Relaxed structures from a DFT study of these cases:
- the reaction BuPO3H2 → O2P(OH)Bu* + H* (by O-H scission; BuPO3H2 = butylphosphonic acid) on amorphous HfO2 with 6.7 OH per nm²
- the reaction OH* + BuPO3H2 → O2P(OH)Bu* + H2O (BuPO3H2 = butylphosphonic acid) on amorphous HfO2 with 6.7 OH per nm²
- the reaction BuPO3H2 → PC4H10O3* + H* (BuPO3H2 = butylphosphonic acid) on amorphous HfO2 with 6.7 OH per nm²
- butylphosphonic acid adsorbed on amorphous HfO2 with 6.7 OH per nm²

They can include metastable forms and reference structures, such as a clean host or a free molecule. Learned potentials proposed many of the starting structures, and made any amorphous part.

A slab (C4H25Hf28O66P), relaxed in r2SCAN+rVV10 with the first 49 atoms held:
124
Lattice="11.0452 0 0 -0.3012 10.8186 0 0 0 35" pbc="T T F"
H 3.936 6.808 6
O 4.146 7.474 6.655
H 0.503 1.544 7.021
H 2.618 3.776 7.006
O 1.034 0.885 7.479
O 1.971 3.436 7.627
H 6.892 8.544 7.691
O 1.544 9.102 7.87
O 9.528 8.735 8.066
Hf 3.057 7.979 8.209
H 4.377 10.627 8.22
O 2.018 6.307 8.3
O 4.565 9.685 8.312
O 6.901 8.256 8.61
Hf -0.088 9.996 8.558
O 10.165 4.413 8.75
Hf 2.333 1.742 8.914
O 4.261 1.958 8.916
Hf 1.026 4.792 8.981
H 6.879 6.044 8.958
O 9.872 0.572 9.287
O 6.962 5.309 9.578
O 7.57 2.533 9.751
Hf 8.725 8.243 9.782
O 1.72 0.124 9.932
Hf 5.617 9.168 10.042
O 1.548 3.061 10.13
Hf 8.717 4.309 10.109
O 3.958 7.954 10.117
Hf 5.618 2.347 10.356
O 9.403 6.454 10.39
O 10.53 9.066 10.431
O 5.564 0.263 10.567
Hf 8.797 1.012 10.78
O 7.66 9.826 10.836
O 0.983 5.385 10.872
O 5.046 4.194 10.951
O 6.887 7.56 10.973
O 9.74 2.813 11.216
Hf 6.206 5.764 11.69
O 1.466 8.172 11.661
Hf 0.732 10.249 11.7
Hf -0.152 6.857 11.828
Hf 0.517 3.438 11.92
O 7.726 4.499 11.956
O 4.279 2.08 12.061
O 6.846 1.814 12.203
Hf 3.387 7.977 12.179
O 5.192 9.052 12.168
O 9.969 0.171 12.244
O 0.998 1.493 12.353
O 4.184 6.126 12.35
O 2.782 10.167 12.537
Hf 5.198 0.301 12.644
O 10.286 5.047 12.591
Hf 4.037 3.956 12.817
O 9.401 8.106 12.808
Hf 7.37 8.732 12.771
O 2.069 4.002 13.16
O 6.785 6.886 13.463
Hf 7.475 3.132 13.594
O 5.804 4.329 13.61
O 6.685 10.459 13.565
O 0.445 9.907 13.719
O 0.403 6.86 13.919
Hf 10.756 1.065 13.972
O -0.078 3.159 14.185
O 8.84 1.737 14.265
O 2.996 8.129 14.262
O 4.382 0.166 14.489
Hf 10.263 5.135 14.574
Hf 10.149 8.589 14.735
Hf 2.235 10.091 14.735
O 8.297 4.731 14.798
O 3.852 2.858 14.899
H 5.779 4.985 14.87
O 7.924 8.715 14.921
O 6.5 1.924 15.037
O 1.5 1.248 15.094
Hf 1.861 3.313 15.106
O 3.247 5.311 15.096
Hf 7.889 0.225 15.303
Hf 7.507 6.659 15.326
O 9.64 10.491 15.348
Hf 1.896 6.836 15.391
O 9.518 6.816 15.63
O 0.78 5.012 15.827
O 5.878 5.445 15.807
O 0.962 8.643 15.868
Hf 4.813 1.426 15.982
O 5.886 10.685 16.54
O 3.292 0.012 16.684
Hf 4.203 4.886 16.824
H 10.346 10.47 17.105
O 8.511 1.044 17.198
O 2.579 3.487 17.165
H 2.595 0.193 17.323
O 2.886 6.54 17.251
O 6.981 7.358 17.3
O 5.199 3.04 17.403
H 6.137 10.279 17.384
H 6.157 3.15 17.474
H 1.864 3.839 17.709
H 7.307 8.193 17.74
H 6.267 6.889 17.828
H 10.347 2.651 17.893
H 8.92 4.708 17.971
H 3.018 7.071 18.039
O 10.18 10.527 18.069
P 8.946 0.076 18.302
H 8.01 3.252 18.388
O 5.108 5.836 18.422
O 7.766 9.671 18.373
C 8.816 3.913 18.714
C 10.11 3.12 18.853
H 5.613 5.283 19.025
H 10.927 3.815 19.081
H 8.529 4.376 19.662
C 8.99 0.982 19.853
H 7.992 1.411 19.977
H 0.01 1.555 19.978
C 10.085 2.057 19.955
H 9.114 0.251 20.656
H 9.968 2.558 20.923

A slab (C4H23Hf28O65P), relaxed in r2SCAN+rVV10 with the first 49 atoms held:
121
Lattice="11.0452 0 0 -0.3012 10.8186 0 0 0 35" pbc="T T F"
H 3.936 6.808 6
O 4.146 7.474 6.655
H 0.503 1.544 7.021
H 2.618 3.776 7.006
O 1.034 0.885 7.479
O 1.971 3.436 7.627
H 6.892 8.544 7.691
O 1.544 9.102 7.87
O 9.528 8.735 8.066
Hf 3.057 7.979 8.209
H 4.377 10.627 8.22
O 2.018 6.307 8.3
O 4.565 9.685 8.312
O 6.901 8.256 8.61
Hf -0.088 9.996 8.558
O 10.165 4.413 8.75
Hf 2.333 1.742 8.914
O 4.261 1.958 8.916
Hf 1.026 4.792 8.981
H 6.879 6.044 8.958
O 9.872 0.572 9.287
O 6.962 5.309 9.578
O 7.57 2.533 9.751
Hf 8.725 8.243 9.782
O 1.72 0.124 9.932
Hf 5.617 9.168 10.042
O 1.548 3.061 10.13
Hf 8.717 4.309 10.109
O 3.958 7.954 10.117
Hf 5.618 2.347 10.356
O 9.403 6.454 10.39
O 10.53 9.066 10.431
O 5.564 0.263 10.567
Hf 8.797 1.012 10.78
O 7.66 9.826 10.836
O 0.983 5.385 10.872
O 5.046 4.194 10.951
O 6.887 7.56 10.973
O 9.74 2.813 11.216
Hf 6.206 5.764 11.69
O 1.466 8.172 11.661
Hf 0.732 10.249 11.7
Hf -0.152 6.857 11.828
Hf 0.517 3.438 11.92
O 7.726 4.499 11.956
O 4.279 2.08 12.061
O 6.846 1.814 12.203
Hf 3.387 7.977 12.179
O 5.192 9.052 12.168
O 9.971 0.166 12.255
O 0.989 1.484 12.337
O 4.175 6.116 12.33
O 2.798 10.167 12.544
Hf 5.17 0.3 12.627
O 10.289 5.044 12.617
Hf 4.019 3.998 12.747
Hf 7.39 8.69 12.747
O 9.418 8.116 12.776
O 2.086 3.872 13.159
O 6.808 6.862 13.469
O 6.686 10.458 13.494
Hf 7.481 3.138 13.607
O 5.768 4.269 13.575
O 0.462 9.913 13.731
O 0.412 6.881 13.917
Hf 10.796 1.07 13.989
O 8.861 1.726 14.219
O -0.07 3.156 14.239
O 3.012 8.101 14.246
O 4.407 0.184 14.504
Hf 10.174 5.163 14.606
Hf 10.161 8.609 14.737
Hf 2.255 10.083 14.748
H 5.733 4.995 14.79
O 7.977 8.823 14.843
O 8.29 4.558 14.945
O 3.168 5.18 15.022
Hf 7.921 0.161 15.134
O 1.587 1.234 15.071
O 6.564 1.909 15.096
Hf 1.84 3.333 15.158
O 3.907 2.881 15.321
Hf 1.916 6.806 15.375
O 9.646 10.549 15.4
Hf 7.307 6.873 15.484
O 9.41 6.872 15.526
O 5.787 5.403 15.734
O 0.71 5.072 15.835
O 0.995 8.605 15.881
Hf 4.952 1.274 16.087
O 5.899 8.156 16.235
H 7.786 3.977 16.628
H 5.092 7.74 16.557
Hf 4.209 4.569 16.724
H 6.01 9.693 16.655
O 3.129 10.624 16.69
O 6.214 10.69 16.651
O 3.141 6.432 17.169
O 2.326 3.633 17.252
H 2.54 10.669 17.448
O 7.616 6.351 17.524
O 4.899 2.68 17.642
O 7.553 3.835 17.585
H 1.653 4.234 17.593
H 3.144 6.871 18.024
H 5.619 2.794 18.267
P 7.036 5.176 18.275
H 0.419 5.991 18.33
O 5.508 5.16 18.373
H 9.335 7.06 18.925
H 9.638 4.483 19.05
H 0.736 7.477 19.222
C 0.314 6.474 19.306
C 9.888 6.524 19.698
C 7.757 5.095 19.912
C 9.295 5.126 19.868
H 0.909 5.911 20.032
H 7.392 4.174 20.375
H 7.356 5.927 20.497
H 9.76 7.086 20.629
H 9.684 4.677 20.788

A slab (C4H23Hf28O65P), relaxed in r2SCAN+rVV10 with the first 49 atoms held:
121
Lattice="11.0452 0 0 -0.3012 10.8186 0 0 0 35" pbc="T T F"
H 3.936 6.808 6
O 4.146 7.474 6.655
H 0.503 1.544 7.021
H 2.618 3.776 7.006
O 1.034 0.885 7.479
O 1.971 3.436 7.627
H 6.892 8.544 7.691
O 1.544 9.102 7.87
O 9.528 8.735 8.066
Hf 3.057 7.979 8.209
H 4.377 10.627 8.22
O 2.018 6.307 8.3
O 4.565 9.685 8.312
O 6.901 8.256 8.61
Hf -0.088 9.996 8.558
O 10.165 4.413 8.75
Hf 2.333 1.742 8.914
O 4.261 1.958 8.916
Hf 1.026 4.792 8.981
H 6.879 6.044 8.958
O 9.872 0.572 9.287
O 6.962 5.309 9.578
O 7.57 2.533 9.751
Hf 8.725 8.243 9.782
O 1.72 0.124 9.932
Hf 5.617 9.168 10.042
O 1.548 3.061 10.13
Hf 8.717 4.309 10.109
O 3.958 7.954 10.117
Hf 5.618 2.347 10.356
O 9.403 6.454 10.39
O 10.53 9.066 10.431
O 5.564 0.263 10.567
Hf 8.797 1.012 10.78
O 7.66 9.826 10.836
O 0.983 5.385 10.872
O 5.046 4.194 10.951
O 6.887 7.56 10.973
O 9.74 2.813 11.216
Hf 6.206 5.764 11.69
O 1.466 8.172 11.661
Hf 0.732 10.249 11.7
Hf -0.152 6.857 11.828
Hf 0.517 3.438 11.92
O 7.726 4.499 11.956
O 4.279 2.08 12.061
O 6.846 1.814 12.203
Hf 3.387 7.977 12.179
O 5.192 9.052 12.168
O 9.968 0.165 12.261
O 0.985 1.483 12.341
O 4.169 6.116 12.328
Hf 5.172 0.302 12.634
O 10.302 5.041 12.604
O 2.801 10.175 12.558
Hf 4.007 4.001 12.726
O 9.416 8.105 12.777
Hf 7.385 8.676 12.759
O 2.082 3.857 13.169
O 6.785 6.856 13.477
O 6.687 10.448 13.497
Hf 7.479 3.141 13.619
O 5.746 4.237 13.574
O 0.461 9.915 13.734
O 0.401 6.88 13.914
Hf 10.792 1.071 13.992
O 8.858 1.726 14.237
O 3.018 8.108 14.25
O -0.078 3.159 14.25
O 4.421 0.205 14.527
Hf 10.188 5.166 14.591
Hf 10.15 8.61 14.736
O 8.264 4.683 14.799
H 5.704 4.959 14.778
O 7.983 8.789 14.843
Hf 2.259 10.1 14.754
O 3.154 5.181 15.02
Hf 7.918 0.141 15.137
O 1.58 1.235 15.08
O 6.569 1.888 15.102
Hf 1.838 3.342 15.174
O 3.895 2.879 15.375
Hf 1.901 6.82 15.37
O 9.643 10.544 15.409
Hf 7.368 6.742 15.474
O 9.451 6.868 15.577
O 5.762 5.384 15.715
O 0.716 5.069 15.843
O 0.999 8.622 15.878
Hf 4.96 1.314 16.111
O 6.047 8.024 16.429
H 5.162 7.669 16.562
Hf 4.193 4.632 16.725
H 6.059 9.689 16.731
O 3.136 10.657 16.712
O 6.228 10.679 16.677
O 3.061 6.469 17.155
O 2.333 3.641 17.276
O 7.676 5.954 17.495
H 2.53 10.699 17.457
O 5.081 2.825 17.618
H 1.659 4.246 17.605
H 8.672 8.173 17.83
H 3.167 6.952 17.978
H 10.414 9.914 18.158
H 5.655 2.961 18.376
O 5.268 5.489 18.385
H 7.983 9.579 18.62
P 6.724 5.834 18.657
C 8.686 8.75 18.757
C 10.092 9.285 18.99
H -0.235 8.465 19.073
H 6.147 8.046 19.191
H 8.182 4.411 19.32
O 7.274 4.62 19.566
C 6.78 7.303 19.684
C 8.193 7.868 19.902
H 10.147 9.875 19.909
H 8.905 7.051 20.067
H 6.301 7.039 20.631
H 8.193 8.455 20.825

A slab (C4H25Hf28O66P), relaxed in r2SCAN+rVV10 with the first 49 atoms held:
124
Lattice="11.0452 0 0 -0.3012 10.8186 0 0 0 35" pbc="T T F"
H 3.936 6.808 6
O 4.146 7.474 6.655
H 0.503 1.544 7.021
H 2.618 3.776 7.006
O 1.034 0.885 7.479
O 1.971 3.436 7.627
H 6.892 8.544 7.691
O 1.544 9.102 7.87
O 9.528 8.735 8.066
Hf 3.057 7.979 8.209
H 4.377 10.627 8.22
O 2.018 6.307 8.3
O 4.565 9.685 8.312
O 6.901 8.256 8.61
Hf -0.088 9.996 8.558
O 10.165 4.413 8.75
Hf 2.333 1.742 8.914
O 4.261 1.958 8.916
Hf 1.026 4.792 8.981
H 6.879 6.044 8.958
O 9.872 0.572 9.287
O 6.962 5.309 9.578
O 7.57 2.533 9.751
Hf 8.725 8.243 9.782
O 1.72 0.124 9.932
Hf 5.617 9.168 10.042
O 1.548 3.061 10.13
Hf 8.717 4.309 10.109
O 3.958 7.954 10.117
Hf 5.618 2.347 10.356
O 9.403 6.454 10.39
O 10.53 9.066 10.431
O 5.564 0.263 10.567
Hf 8.797 1.012 10.78
O 7.66 9.826 10.836
O 0.983 5.385 10.872
O 5.046 4.194 10.951
O 6.887 7.56 10.973
O 9.74 2.813 11.216
Hf 6.206 5.764 11.69
O 1.466 8.172 11.661
Hf 0.732 10.249 11.7
Hf -0.152 6.857 11.828
Hf 0.517 3.438 11.92
O 7.726 4.499 11.956
O 4.279 2.08 12.061
O 6.846 1.814 12.203
Hf 3.387 7.977 12.179
O 5.192 9.052 12.168
O 9.977 0.183 12.232
O 1.009 1.496 12.344
O 4.18 6.128 12.357
O 2.798 10.169 12.531
Hf 5.2 0.303 12.638
O 10.282 5.054 12.591
Hf 4.035 3.954 12.812
O 9.383 8.102 12.773
Hf 7.348 8.713 12.774
O 2.067 4.015 13.155
O 6.755 6.886 13.474
Hf 7.472 3.128 13.617
O 5.8 4.309 13.614
O 6.679 10.453 13.588
O 0.47 9.891 13.706
O 0.392 6.879 13.921
Hf 10.753 1.074 13.959
O -0.084 3.169 14.173
O 8.836 1.743 14.345
O 2.952 8.151 14.284
O 4.37 0.212 14.477
Hf 10.234 5.142 14.572
Hf 10.118 8.584 14.68
Hf 2.243 10.128 14.714
O 8.285 4.709 14.829
O 3.845 2.89 14.894
H 5.755 4.965 14.902
O 7.912 8.713 14.9
O 1.506 1.259 15.077
O 6.526 1.93 15.113
Hf 1.846 3.337 15.098
O 3.198 5.334 15.117
O 9.627 10.478 15.201
Hf 7.899 0.158 15.316
Hf 7.483 6.671 15.379
Hf 1.866 6.842 15.41
O 9.501 6.825 15.61
O 0.744 5.018 15.831
O 5.846 5.422 15.83
O 0.883 8.666 15.933
Hf 4.799 1.469 15.983
O 5.871 10.762 16.576
O 3.304 0.001 16.681
Hf 4.173 4.898 16.856
H 0.142 9.443 17.139
H 5.721 9.957 17.078
O 2.545 3.486 17.16
O 7.049 7.426 17.249
H 2.6 0.189 17.311
O 2.846 6.569 17.264
O 8.333 10.772 17.347
O 5.143 3.043 17.44
H 10.22 1.979 17.572
H 6.091 3.151 17.588
H 8.348 3.598 17.722
H 1.833 3.838 17.707
H 6.371 6.978 17.789
O -0.249 10.036 17.87
H 8.035 8.155 18.004
H 2.971 7.064 18.076
P 9.285 10.06 18.278
H 7.873 2.055 18.456
C 10.001 2.459 18.531
O 4.965 5.786 18.504
C 8.544 2.912 18.554
H 10.644 3.346 18.587
O 8.82 8.611 18.559
H 5.519 5.266 19.091
H 8.309 3.434 19.486
H 0.419 1.292 19.58
C 10.4 1.524 19.678
C 9.629 0.195 19.795
H 8.585 0.363 20.074
H 10.283 2.057 20.627
H 9.775 10.396 20.577
